Relaxed structures: P31c Si3N4(10-10) on F-43m ZnS(110)

1 cell of Si3N4(10-10) on 2 of ZnS(110), with [0001] along [001]; the film is strained by −1.9% and −4.3% in the plane and +2.0% along its normal. The learned potential PET-MAD placed the film on the substrate, for up to three pairs of terminations. DFT then relaxed up to 6 Å on each side of the interface, with the rest of the substrate held and the rest of the film rigid, and the same atoms of each slab alone.

The strained slab of P31c Si3N4(10-10) alone (48 N and 36 Si atoms), relaxed in r2SCAN+rVV10:
84
Lattice="0 5.3705 0 -7.595 0 0 0 0 33.6" pbc="T T F"
Si -1.367 2.003 7.124
N -1.047 3.621 7.26
N -5.858 4.023 7.453
N -0.399 0.813 7.639
N -2.945 2.148 7.692
Si -7.327 4.559 7.782
N -3.491 4.907 8.018
Si -2.458 3.701 8.312
Si -5.056 4.561 8.805
Si -3.371 0.979 8.854
Si -0.5 0.943 9.447
N -4.903 0.817 9.545
N -7.329 4.83 9.597
N -2.096 0.978 10.022
N -2.058 3.627 9.999
N -7.251 2.224 10.061
N -4.769 3.462 10.155
Si -5.619 2 10.516
Si -0.446 3.637 10.566
Si -3.362 3.658 11.102
Si -2.358 0.979 11.708
N -5.814 1.73 12.229
N -3.235 2.337 12.171
N -3.286 4.994 12.158
N -0.328 3.589 12.286
N -0.912 0.86 12.62
Si -7.359 2.075 12.92
Si -4.5 2.071 13.286
Si -0.705 4.756 13.477
Si -3.562 4.76 13.842
N -4.711 3.547 14.142
N -4.163 0.878 14.461
N -2.025 4.395 14.513
N -7.055 2.317 14.609
N -7.047 5.013 14.636
Si -6.131 3.67 15.091
Si -7.148 0.996 15.669
Si -4.255 0.993 16.18
Si -1.837 4.721 16.197
N -1.04 0.844 16.49
N -5.855 0.995 16.804
N -3.432 2.305 16.843
N -5.855 3.68 16.8
N -3.431 4.991 16.761
N -1.039 3.529 17.117
Si -1.838 2.037 17.409
Si -4.255 3.679 17.425
Si -7.147 3.682 17.936
Si -6.13 0.986 18.513
N -7.046 2.329 18.969
N -7.056 5.004 18.994
N -2.024 1.711 19.093
N -4.165 3.563 19.143
N -4.71 0.86 19.462
Si -3.561 2.075 19.762
Si -0.703 2.071 20.127
Si -4.502 4.756 20.319
Si -7.359 4.76 20.683
N -0.914 3.547 20.983
N -0.365 0.878 21.303
N -3.288 2.308 21.443
N -5.823 4.395 21.354
N -3.238 5.018 21.426
Si -2.359 3.662 21.893
Si -3.367 0.969 22.49
Si -0.459 0.945 23.023
Si -5.629 4.68 23.073
N -4.785 0.779 23.414
N -7.259 4.906 23.531
N -2.068 0.933 23.593
N -2.104 3.661 23.576
N -7.338 2.141 23.973
N -4.913 3.501 24.049
Si -0.504 3.616 24.139
Si -3.38 3.654 24.74
Si -5.06 1.864 24.781
Si -2.471 0.996 25.276
N -3.499 2.206 25.563
Si -7.343 1.857 25.799
N -0.423 3.487 25.935
N -2.967 4.822 25.911
N -5.878 1.312 26.111
N -1.066 0.928 26.325
Si -1.392 4.673 26.499

The interface (48 N, 20 S, 36 Si and 20 Zn atoms), relaxed in r2SCAN+rVV10:
124
Lattice="0 5.3705 0 -7.595 0 0 0 0 53.76" pbc="T T F"
S -3.799 4.121 7.114
S -0.002 4.121 7.114
Zn -5.699 3.067 7.679
Zn -1.902 3.067 7.679
Zn -7.593 5.366 9.054
Zn -3.796 5.366 9.054
S -5.695 1.343 9.156
S -1.898 1.343 9.156
S -7.594 4.047 11.013
S -3.796 4.047 11.013
Zn -5.695 2.696 11.062
Zn -1.898 2.696 11.062
Zn -3.798 0 12.933
Zn 0 0 12.933
S -5.696 1.343 12.933
S -1.899 1.343 12.933
Zn -5.696 2.685 14.831
Zn -1.899 2.685 14.831
S -3.798 4.028 14.831
S 0 4.028 14.831
Zn -3.798 0 16.73
Zn 0 0 16.73
S -5.696 1.343 16.73
S -1.899 1.343 16.73
Zn -5.696 2.685 18.629
Zn -1.899 2.685 18.629
S -3.798 4.028 18.629
S 0 4.028 18.629
Zn -7.567 0.018 20.508
Zn -3.818 0.005 20.509
S -5.689 1.367 20.531
S -1.898 1.331 20.552
Zn -1.888 2.781 22.352
S -7.583 4.029 22.387
S -3.798 4.023 22.396
Zn -5.707 2.648 22.508
Zn -3.736 0.204 24.077
Zn -7.574 0.035 24.211
S -5.695 1.291 24.323
S -1.837 1.656 24.567
N -3.294 4.903 25.897
N -0.536 4.697 25.982
Si -1.844 0.307 26.348
N -5.669 3.311 26.538
Si -4.245 4.082 26.884
Si -7.014 4.333 27.134
Si -6.053 2.004 27.751
N -6.794 0.462 28.064
N -1.924 0.863 28.07
N -7.265 3.093 28.321
N -4.056 4.542 28.487
N -4.568 1.943 28.662
Si -3.424 0.692 28.93
Si -0.57 0.707 29.195
Si -4.419 3.364 29.64
Si -7.361 3.364 29.973
N -0.822 4.657 30.203
N -0.352 1.849 30.516
N -3.143 0.493 30.632
N -5.784 3.682 30.598
N -3.164 3.149 30.763
Si -2.233 4.51 31.151
Si -3.261 1.763 31.745
Si -0.378 1.732 32.251
Si -5.556 3.374 32.268
N -4.759 1.881 32.561
N -7.15 3.105 32.832
N -7.151 0.42 32.914
N -1.979 1.73 32.875
N -1.979 4.415 32.871
N -4.758 4.566 33.188
Si -5.557 0.688 33.479
Si -0.379 4.416 33.495
Si -3.271 4.413 34.007
Si -2.254 1.739 34.584
N -3.17 0.396 35.04
N -3.18 3.091 35.065
N -5.743 1.014 35.164
N -0.288 4.532 35.214
N -0.834 1.865 35.532
Si -7.28 0.65 35.832
Si -4.421 0.654 36.198
Si -0.626 3.339 36.39
Si -3.483 3.336 36.754
N -4.633 4.549 37.054
N -4.084 1.847 37.374
N -1.947 3.7 37.425
N -6.976 0.408 37.521
N -6.968 3.083 37.548
Si -6.052 4.425 38.004
Si -7.069 1.729 38.581
Si -4.176 1.732 39.092
Si -1.759 3.374 39.109
N -0.961 1.881 39.402
N -5.777 1.73 39.717
N -3.353 3.105 39.674
N -5.776 4.415 39.712
N -3.353 0.42 39.756
N -0.961 4.566 40.03
Si -1.759 0.688 40.321
Si -4.176 4.416 40.337
Si -7.068 4.413 40.848
Si -6.031 1.788 41.432
N -6.95 0.424 41.84
N -6.978 3.121 41.927
N -1.977 1.014 41.985
N -4.128 4.522 42.069
N -4.616 1.955 42.372
Si -3.549 0.672 42.611
Si -0.624 0.649 42.953
Si -4.356 3.374 43.377
Si -7.283 3.34 43.617
N -0.833 4.58 43.861
N -0.281 1.811 44.131
N -3.45 0.408 44.262
N -5.76 3.55 44.421
N -3.027 3.137 44.588
Si -2.258 4.687 44.829
Si -3.313 1.616 45.502
Si -0.567 1.58 45.793
Si -5.799 2.761 45.993
N -1.896 0.604 46.107
N -4.56 1.878 46.539
N -7.325 2.653 46.665

The strained slab of P31c Si3N4(10-10) alone (48 N and 36 Si atoms), relaxed in r2SCAN+rVV10:
84
Lattice="0 5.3705 0 -7.595 0 0 0 0 34.56" pbc="T T F"
N -3.506 5.342 6.903
N -0.746 4.577 7.019
N -5.689 3.307 7.467
Si -1.989 0.073 7.577
Si -4.359 4.281 7.773
Si -7.103 4.314 8.069
Si -6.046 2.019 8.732
N -6.82 0.471 8.971
N -1.953 0.875 9.138
N -7.246 3.103 9.308
N -4.077 4.52 9.437
N -4.617 1.914 9.697
Si -3.476 0.674 9.956
Si -0.553 0.707 10.191
Si -4.418 3.354 10.614
Si -7.342 3.371 10.96
N -0.812 4.657 11.193
N -0.327 1.849 11.502
N -3.168 0.465 11.644
N -5.771 3.702 11.587
N -3.15 3.133 11.731
Si -2.229 4.497 12.14
Si -3.257 1.758 12.733
Si -0.371 1.735 13.237
Si -5.549 3.377 13.254
N -4.752 1.884 13.547
N -7.143 3.108 13.818
N -7.144 0.423 13.9
N -1.972 1.733 13.861
N -1.972 4.418 13.857
N -4.751 4.569 14.174
Si -5.55 0.691 14.465
Si -0.372 4.419 14.482
Si -3.264 4.416 14.993
Si -2.247 1.742 15.57
N -3.163 0.399 16.026
N -5.736 1.016 16.15
N -3.173 3.094 16.051
N -0.281 4.535 16.2
N -0.827 1.868 16.519
Si -7.273 0.653 16.819
Si -4.415 0.657 17.184
Si -0.619 3.342 17.376
Si -3.476 3.338 17.74
N -4.626 4.552 18.04
N -4.077 1.85 18.36
N -1.94 3.703 18.411
N -6.969 0.411 18.507
N -6.961 3.085 18.534
Si -6.045 4.428 18.99
Si -7.062 1.732 19.567
Si -4.169 1.735 20.078
Si -1.752 3.377 20.095
N -0.954 1.884 20.388
N -3.346 0.423 20.742
N -5.77 1.733 20.703
N -3.346 3.108 20.66
N -5.769 4.418 20.699
N -0.954 4.569 21.016
Si -1.752 0.691 21.307
Si -4.169 4.419 21.323
Si -7.061 4.416 21.834
Si -6.024 1.791 22.418
N -6.944 0.427 22.827
N -6.971 3.124 22.913
N -1.97 1.017 22.971
N -4.12 4.525 23.055
N -4.609 1.958 23.358
Si -3.542 0.675 23.597
Si -0.617 0.652 23.939
Si -4.349 3.377 24.363
Si -7.276 3.343 24.603
N -0.826 4.583 24.847
N -0.274 1.814 25.117
N -3.443 0.411 25.248
N -5.753 3.553 25.407
N -3.02 3.14 25.574
Si -2.251 4.689 25.815
Si -3.306 1.619 26.489
Si -0.56 1.583 26.779
Si -5.792 2.764 26.98
N -1.889 0.607 27.093
N -4.553 1.881 27.525
N -7.318 2.656 27.651
